Relaxed structures from a DFT study of the aqueous equilibrium [CrO2F2(OH)]⁻ + HF ⇌ [CrO2F3]⁻ + H2O

They can include metastable forms and fragments. Learned potentials proposed many of the starting structures.

A dissolved species (1 Cr, 3 F and 2 O atoms, charge -1, singlet), relaxed in B3LYP-D4 in a continuum of water:
6
pbc="F F F"
Cr 0.093 -0.01 0.038
F -0.879 -0.512 1.519
F 0.529 0.538 -1.665
F -1.583 0.173 -0.641
O 0.887 1.127 0.763
O 0.954 -1.316 -0.013

A dissolved species with 12 outer waters (1 Cr, 3 F, 24 H and 14 O atoms, charge -1, singlet), relaxed in B3LYP-D4 in a continuum of water:
42
pbc="F F F"
Cr -0.833 1.694 -0.494
F 0.56 1.184 0.684
F -2.04 2.709 -1.436
F -0.23 3.338 -0.004
O -1.901 0.836 0.246
O -0.271 0.894 -1.706
O -1.364 -2.461 -0.124
H -1.863 -2.02 -0.829
H -0.459 -2.052 -0.143
O -0.786 0.733 3.118
H -1.432 1.475 3.051
H -0.189 0.871 2.36
O 2.976 1.587 -0.792
H 2.691 2.423 -1.229
H 2.275 1.432 -0.132
O -3.774 3.582 0.585
H -3.224 3.37 -0.193
H -3.909 4.541 0.541
O 3.543 -3.393 -1.864
H 3.007 -3.709 -1.103
H 3.261 -2.464 -1.986
O 1.137 -1.459 0.068
H 0.992 -0.585 0.477
H 1.599 -1.258 -0.78
O -2.541 2.877 2.971
H -2.972 3.11 2.114
H -3.272 2.781 3.599
O 1.97 -4.109 0.381
H 1.14 -4.545 0.083
H 1.711 -3.169 0.48
O 1.916 3.978 -1.761
H 1.126 3.916 -1.192
H 1.57 3.923 -2.666
O 2.572 -0.718 -2.179
H 2.769 0.169 -1.777
H 2.004 -0.537 -2.943
O -0.545 -5.078 -0.43
H -0.937 -4.172 -0.397
H -0.562 -5.324 -1.367
O -2.146 -1.657 2.5
H -1.67 -0.817 2.685
H -1.897 -1.898 1.583

A dissolved species with 12 outer waters (1 Cr, 3 F, 24 H and 14 O atoms, charge -1, singlet), relaxed in B3LYP-D4 in a continuum of water:
42
pbc="F F F"
Cr -1.92 -2.826 1.951
F -1.611 -1.156 1.1
F -2.698 -4.196 2.847
F -3.475 -1.999 2.32
O -0.639 -2.713 2.834
O -1.593 -3.619 0.64
O 2.53 -1.485 1.15
H 2.059 -2.263 0.772
H 1.819 -0.885 1.479
O -1.948 2.797 -0.699
H -2.563 3.107 -0.018
H -1.082 2.617 -0.237
O 0.514 2.33 0.275
H 0.854 1.812 -0.496
H 0.524 1.679 1.013
O 3.716 -0.308 -0.985
H 4.318 0.376 -0.655
H 3.331 -0.729 -0.169
O 0.008 2.012 -3.943
H -0.246 2.889 -3.574
H 0.593 1.613 -3.261
O 1.302 -3.707 -0.012
H 0.346 -3.751 0.17
H 1.659 -4.525 0.368
O -1.005 4.347 -2.782
H -0.358 4.972 -2.422
H -1.39 3.895 -1.993
O 0.181 -0.395 4.747
H -0.141 -1.294 4.568
H 1 -0.526 5.25
O -2.237 0.84 -2.691
H -1.516 1.198 -3.259
H -2.27 1.484 -1.949
O 0.521 0.209 2.054
H -0.276 -0.252 1.717
H 0.467 0.104 3.032
O 1.316 0.75 -1.829
H 2.208 0.393 -1.601
H 0.681 0.007 -1.679
O -0.683 -1.123 -1.514
H -1.319 -0.495 -1.935
H -0.977 -1.183 -0.584
